Relaxed point defects in MgZr5N6 (C2/m)

Each is one defect in a periodic cell, named by the atoms that it adds and removes. Nearby atoms may have rearranged, and its site needn't be the most stable one. Unless it was free, the lattice is the bulk crystal's, which may come from another functional.

One N vacancy (Mg6N35Zr30), relaxed in r2SCAN:
71
Lattice="-3.7284 0 10.5085 4.6352 -4.8349 10.5069 9.2704 0 21.0138" pbc="T T T"
N -0.048 -0.007 3.978
Zr 0.92 -1.597 5.261
Zr 2.784 -1.582 7.885
N 3.713 -3.245 9.197
N 0.93 -1.589 9.189
N -1.898 -0.006 9.223
Zr -0.944 -1.592 10.52
Zr 4.599 -1.566 10.456
Mg 1.846 -0.001 10.514
N 2.76 -1.596 11.811
N 0.022 -0.002 11.784
Zr 0.92 -1.568 13.133
Zr 3.711 -0.026 13.126
Zr 3.644 -3.263 13.178
Zr -1.844 -0.05 13.175
N 1.854 -3.247 14.458
N -0.931 -1.596 14.459
N 4.642 -1.578 14.466
Zr 5.558 -3.233 15.718
Zr -0.011 -3.221 15.764
Zr 2.783 -1.602 15.759
N 6.514 -4.83 17.049
N 3.688 -3.243 17.077
N 0.897 -1.594 17.073
N 6.482 -1.602 17.079
Zr 4.619 -4.83 18.386
Zr 1.835 -3.258 18.41
Zr 7.415 -3.259 18.392
Zr 4.615 -1.568 18.386
Zr 1.848 -0.017 18.391
N 8.315 -4.82 19.732
N 5.578 -3.235 19.704
N 2.784 -1.591 19.704
N 8.353 -1.598 19.693
N 5.525 -0.001 19.726
Zr 3.743 -3.236 20.963
Zr 6.475 -1.595 21.023
Mg 3.688 -0.01 21.021
Mg 9.252 -0.033 20.991
N 7.4 -3.238 22.331
N 4.619 -1.59 22.327
Zr 5.529 -3.271 23.636
Zr 8.346 -1.56 23.639
Zr 5.551 -0.01 23.635
Zr 2.762 -1.568 23.652
N 9.276 -3.241 24.95
N 6.453 -4.833 24.985
N 3.724 -3.247 24.975
N 6.487 -1.602 24.953
N 3.662 -0.003 24.979
Mg 4.625 -4.829 26.28
Mg 10.193 -4.834 26.269
Zr 7.407 -3.234 26.266
Zr 4.611 -1.612 26.257
Mg 7.403 -0.005 26.279
N 5.571 -0.003 27.549
N 8.365 -4.82 27.55
N 5.536 -3.232 27.586
N 11.107 -3.243 27.576
N 8.319 -1.602 27.578
Zr 12.054 -4.815 28.894
Zr 9.264 -3.259 28.9
Zr 6.487 -1.565 28.895
N 7.414 -3.238 30.204
Zr 5.553 -3.232 31.536
Zr 11.127 -3.232 31.526
N 6.5 -4.825 32.804
N 12.075 -4.834 32.804
N 9.245 -3.239 32.839
N 6.459 -1.596 32.833
Zr 7.391 -3.267 34.145
